Orthorhombic Sr2SnTe3Se from first principles

Sr2SnTe3Se was built from Sr2SnS3Se (Ama2; itself a constructed crystal) by replacing S by Te.

Method
Structure relaxed by HSE06 in our DFT code. Also run on that structure: G0W0@r2SCAN (VASP). Relaxed separately: r2SCAN (our DFT code).

Computing times, on virtual CPUs of a shared Intel Xeon server
Method | k-points | One run
HSE06 (our DFT code) | 1×2×2 | 4.7 min on 1 CPU
r2SCAN (our DFT code) | 3×4×4 | 2.8 min on 6 CPUs
r2SCAN+rVV10 (our DFT code) | 3×4×4 | 2.5 min on 4 CPUs
PBEsol0+SOC (our DFT code) | 2×3×3 | 17 min on 16 CPUs
G0W0@r2SCAN (VASP) | 1×2×2 | not given
evGW0@r2SCAN (VASP) | 1×2×2 | not given
One run is the wall time to compute the 14-atom cell from scratch, at fixed geometry with those k-points, plus any analysis of its bands, orbitals and charges, which differs between methods. Semilocal runs correct the energies, forces and stresses of HSE06 (our DFT code) and PBEsol0+SOC (our DFT code) for a coarse k-mesh, and a single run's time leaves them out.

The G0W0@r2SCAN gap is rough, as its basis and k-mesh aren't fully converged. Spin-orbit coupling is left out of the properties listed below, though the crystal holds Te. The HSE06 k-mesh is coarse, which can put its gap about 0.1 eV off.

Structure
The crystal is orthorhombic (Ama2). Its primitive cell in extended XYZ format, in Å:
14
Lattice="11.1357 0 0 0 5.7334 3.9508 0 -5.7334 3.9508" pbc="T T T"
Te 2.784 -0.663 1.55
Te 8.352 0.663 1.55
Te 0.563 -2.571 5.131
Te 10.572 2.571 5.131
Te 5.004 -2.571 5.131
Te 6.131 2.571 5.131
Se 2.784 0.897 6.304
Se 8.352 -0.897 6.304
Sr 0 0 7.532
Sr 5.568 0 7.532
Sr 2.784 2.165 3.53
Sr 8.352 -2.165 3.53
Sn 2.784 -2.555 3.533
Sn 8.352 2.555 3.533

Sn has 1 Se at 2.57 and 3 Te at 2.74 Å.

Properties
Property | Method and value
Band gap (eV) | HSE06 gives 2.04, G0W0@r2SCAN gives 2.46, r2SCAN gives 1.60
Formation energy (eV/atom) | HSE06 gives −1.263, r2SCAN gives −1.312
Volume per atom (Å³) | HSE06 gives 36.03, r2SCAN gives 36.20
Harmonic-mean electron mass (m_e) | r2SCAN gives 0.416
Highest TO phonon at Γ (cm⁻¹) | HSE06 gives 213, r2SCAN gives 208

In HSE06 the gap is nearly direct. The self-consistent evGW0@r2SCAN in the program VASP gives a band gap of 2.57 eV.

Stability
At 0 K, HSE06 finds no imaginary vibration at the zone centre.